Relaxed structures: Fm-3m HfC(100) on Imm2 Cu2SnTe3(010)

12 cells of HfC(100) on 5 of Cu2SnTe3(010), with [01-3] along [10-1]; the film is strained by +3.1% and −1.0% in the plane and −0.1% along its normal. The learned potential PET-MAD placed the film on the substrate, for up to three pairs of terminations. DFT then relaxed up to 6 Å on each side of the interface, with the rest of the substrate held and the rest of the film rigid, and the same atoms of each slab alone.

The interface (60 C, 20 Cu, 60 Hf, 10 Sn and 30 Te atoms), relaxed in r2SCAN+rVV10:
180
Lattice="4.3494 6.0386 0 -13.0481 12.0772 0 0 0 35.84" pbc="T T F"
Te -2.185 4.525 6.522
Te 2.164 4.525 6.522
Te -10.884 10.563 6.522
Te -6.535 10.563 6.522
Te -2.185 10.563 6.522
Cu -4.359 5.583 7.23
Cu -0.01 5.583 7.23
Cu -8.708 11.622 7.23
Cu -4.359 11.622 7.23
Cu -8.708 17.66 7.23
Sn -2.182 3.203 8.925
Sn 2.167 3.203 8.925
Sn -6.532 9.241 8.925
Sn -2.182 9.241 8.925
Sn -6.532 15.28 8.925
Te -0.007 1.366 8.97
Te -4.356 7.404 8.97
Te -0.007 7.404 8.97
Te -8.706 13.443 8.97
Te -4.356 13.443 8.97
Cu 0 0.004 11.157
Cu -4.349 6.043 11.157
Cu 0 6.043 11.157
Cu -8.698 12.081 11.157
Cu -4.349 12.081 11.157
Te -2.175 4.703 11.277
Te 2.175 4.703 11.277
Te -10.873 10.741 11.277
Te -6.524 10.741 11.277
Te -2.175 10.741 11.277
Te -0.001 1.707 13.034
Cu -6.435 8.839 12.96
Te -8.675 13.801 13.035
Te -4.361 13.759 12.995
Cu 2.18 3.026 13.171
Te -4.267 7.585 13.192
Te -0.015 7.642 13.15
Cu -2.157 9.049 13.248
Cu -6.501 15.121 13.24
Cu -2.223 3.036 13.305
Te -6.76 10.488 14.927
Sn -13.035 12.09 15.235
Sn -4.542 12.267 15.328
Te 2.218 4.226 15.404
Te -2.221 10.559 15.523
Te -2.392 4.375 15.638
Sn 0.022 6.143 15.592
Te -10.587 10.562 15.55
Sn -8.576 12.672 15.64
Sn -4.409 6.512 15.866
Te 0.053 2.162 17.022
Cu -7.598 9.764 17.192
Te -4.252 13.581 17.939
Cu -2.246 3.365 18.113
Te -0.959 7.964 18.064
Te -5.147 9.465 18.085
Cu -9.813 10.761 18.129
Te -8.528 15.105 18.099
Cu -2.454 10.474 18.18
Cu -10.92 13.768 18.332
Hf -0.233 2.444 20.146
C -2.398 3.245 20.077
C 0.496 4.744 20.144
C -9.679 10.762 20.065
C -2.394 10.804 20.121
Hf 2.625 4.028 20.233
Hf -1.683 5.467 20.194
C -3.863 6.249 20.156
C 3.363 6.215 20.174
Hf 1.231 6.941 20.198
Hf -6.024 6.961 20.201
C -0.964 7.739 20.227
C -8.189 7.799 20.234
Hf -3.146 8.442 20.226
C -5.312 9.257 20.239
Hf -7.503 10.032 20.19
Hf -0.215 10.063 20.184
Hf -11.884 11.543 20.22
Hf -4.612 11.548 20.196
C -6.769 12.275 20.189
Hf -8.939 12.982 20.222
C -11.122 13.751 20.236
Hf -6.072 14.492 20.185
C -8.228 15.301 20.248
C -0.254 2.459 22.418
Hf -2.406 3.208 22.446
C 2.648 3.966 22.439
C -1.691 5.473 22.406
C -6.042 6.982 22.408
C 1.207 6.998 22.407
C -3.138 8.499 22.424
C -7.501 10.014 22.416
C -0.236 10.01 22.406
C -11.843 11.506 22.416
C -4.588 11.516 22.427
C -8.947 13.011 22.434
C -6.047 14.536 22.418
Hf 0.473 4.712 22.47
Hf -3.863 6.221 22.476
Hf 3.378 6.249 22.476
Hf -8.227 7.744 22.456
Hf -0.952 7.749 22.457
Hf -5.312 9.263 22.46
Hf -9.677 10.757 22.474
Hf -2.417 10.758 22.45
Hf -6.774 12.268 22.477
Hf -11.119 13.787 22.459
Hf -8.226 15.288 22.464
Hf -0.244 2.457 24.751
C -2.417 3.214 24.75
Hf 2.656 3.967 24.751
C 0.482 4.723 24.75
Hf -1.693 5.476 24.751
C -3.867 6.233 24.75
C 3.382 6.233 24.75
Hf -6.043 6.986 24.751
Hf 1.206 6.986 24.751
C -8.216 7.743 24.75
C -0.967 7.743 24.75
Hf -3.143 8.496 24.751
C -5.317 9.252 24.75
Hf -7.493 10.005 24.751
Hf -0.244 10.005 24.751
C -9.666 10.762 24.75
C -2.417 10.762 24.75
Hf -11.842 11.515 24.751
Hf -4.593 11.515 24.751
C -6.766 12.271 24.75
Hf -8.942 13.025 24.751
C -11.116 13.781 24.75
Hf -6.043 14.534 24.751
C -8.216 15.291 24.75
Hf -2.417 3.213 27.024
Hf 0.482 4.723 27.024
Hf -3.867 6.232 27.024
Hf 3.382 6.232 27.024
Hf -8.217 7.742 27.024
Hf -0.968 7.742 27.024
Hf -5.317 9.252 27.024
Hf -9.666 10.761 27.024
Hf -2.417 10.761 27.024
Hf -6.767 12.271 27.024
Hf -11.116 13.781 27.024
Hf -8.217 15.29 27.024
C -0.244 2.455 27.074
C 2.655 3.965 27.074
C -1.694 5.474 27.074
C -6.043 6.984 27.074
C 1.205 6.984 27.074
C -3.144 8.493 27.074
C -7.493 10.003 27.074
C -0.244 10.003 27.074
C -11.843 11.513 27.074
C -4.594 11.513 27.074
C -8.943 13.022 27.074
C -6.043 14.532 27.074
Hf -0.244 2.457 29.272
C -2.418 3.209 29.348
Hf 2.655 3.966 29.272
C 0.481 4.718 29.348
Hf -1.694 5.476 29.272
C -3.868 6.228 29.348
C 3.381 6.228 29.348
Hf -6.043 6.985 29.272
Hf 1.206 6.985 29.272
C -8.217 7.738 29.348
C -0.969 7.738 29.348
Hf -3.144 8.495 29.272
C -5.318 9.248 29.348
Hf -7.493 10.005 29.272
Hf -0.244 10.005 29.272
C -9.667 10.757 29.348
C -2.418 10.757 29.348
Hf -11.842 11.514 29.272
Hf -4.593 11.514 29.272
C -6.768 12.267 29.348
Hf -8.943 13.024 29.272
C -11.117 13.776 29.348
Hf -6.043 14.534 29.272
C -8.217 15.286 29.348

The strained slab of Fm-3m HfC(100) alone (60 C and 60 Hf atoms), relaxed in r2SCAN+rVV10:
120
Lattice="4.3494 6.0386 0 -13.0481 12.0772 0 0 0 22.4" pbc="T T F"
C -2.424 3.21 6.608
C 0.475 4.72 6.608
C -3.874 6.23 6.608
C 3.375 6.23 6.608
C -8.223 7.739 6.608
C -0.974 7.739 6.608
C -5.324 9.249 6.608
C -9.673 10.759 6.608
C -2.424 10.759 6.608
C -6.774 12.268 6.608
C -11.123 13.778 6.608
C -8.223 15.288 6.608
Hf -0.25 2.456 6.668
Hf 2.65 3.966 6.668
Hf -1.699 5.476 6.668
Hf -6.049 6.985 6.668
Hf 1.2 6.985 6.668
Hf -3.149 8.495 6.668
Hf -7.498 10.005 6.668
Hf -0.249 10.005 6.668
Hf -11.848 11.514 6.668
Hf -4.599 11.514 6.668
Hf -8.948 13.024 6.668
Hf -6.049 14.534 6.668
C -0.25 2.456 8.884
Hf -2.424 3.211 8.905
C 2.65 3.966 8.884
Hf 0.475 4.721 8.905
C -1.699 5.475 8.884
Hf -3.874 6.23 8.905
Hf 3.375 6.23 8.905
C -6.049 6.985 8.884
C 1.2 6.985 8.884
Hf -8.223 7.74 8.905
Hf -0.974 7.74 8.905
C -3.149 8.495 8.884
Hf -5.324 9.25 8.905
C -7.498 10.004 8.884
C -0.249 10.004 8.884
Hf -9.673 10.759 8.905
Hf -2.424 10.759 8.905
C -11.848 11.514 8.884
C -4.599 11.514 8.884
Hf -6.774 12.269 8.905
C -8.948 13.024 8.884
Hf -11.123 13.779 8.905
C -6.049 14.533 8.884
Hf -8.223 15.288 8.905
Hf -0.25 2.456 11.201
C -2.423 3.212 11.2
Hf 2.65 3.965 11.201
C 0.476 4.722 11.2
Hf -1.7 5.475 11.201
C -3.873 6.231 11.2
C 3.376 6.231 11.2
Hf -6.049 6.985 11.201
Hf 1.2 6.985 11.201
C -8.223 7.741 11.2
C -0.974 7.741 11.2
Hf -3.15 8.494 11.201
C -5.323 9.251 11.2
Hf -7.499 10.004 11.201
Hf -0.25 10.004 11.201
C -9.672 10.76 11.2
C -2.423 10.76 11.2
Hf -11.848 11.514 11.201
Hf -4.599 11.514 11.201
C -6.773 12.27 11.2
Hf -8.949 13.023 11.201
C -11.122 13.78 11.2
Hf -6.049 14.533 11.201
C -8.223 15.289 11.2
C -0.251 2.454 13.524
Hf -2.424 3.212 13.473
C 2.649 3.963 13.524
Hf 0.476 4.721 13.473
C -1.7 5.473 13.524
Hf -3.873 6.231 13.473
Hf 3.375 6.231 13.473
C -6.05 6.982 13.524
C 1.199 6.982 13.524
Hf -8.223 7.74 13.473
Hf -0.974 7.74 13.473
C -3.15 8.492 13.524
Hf -5.323 9.25 13.473
C -7.5 10.002 13.524
C -0.251 10.002 13.524
Hf -9.673 10.76 13.473
Hf -2.424 10.76 13.473
C -11.849 11.511 13.524
C -4.6 11.511 13.524
Hf -6.773 12.269 13.473
C -8.949 13.021 13.524
Hf -11.122 13.779 13.473
C -6.05 14.531 13.524
Hf -8.223 15.289 13.473
Hf -0.25 2.455 15.722
Hf 2.649 3.965 15.722
Hf -1.7 5.474 15.722
Hf -6.05 6.984 15.722
Hf 1.2 6.984 15.722
Hf -3.15 8.494 15.722
Hf -7.499 10.003 15.722
Hf -0.25 10.003 15.722
Hf -11.849 11.513 15.722
Hf -4.6 11.513 15.722
Hf -8.949 13.023 15.722
Hf -6.05 14.532 15.722
C -2.425 3.207 15.798
C 0.475 4.717 15.798
C -3.874 6.227 15.798
C 3.375 6.227 15.798
C -8.224 7.736 15.798
C -0.975 7.736 15.798
C -5.324 9.246 15.798
C -9.674 10.756 15.798
C -2.425 10.756 15.798
C -6.774 12.265 15.798
C -11.123 13.775 15.798
C -8.224 15.285 15.798
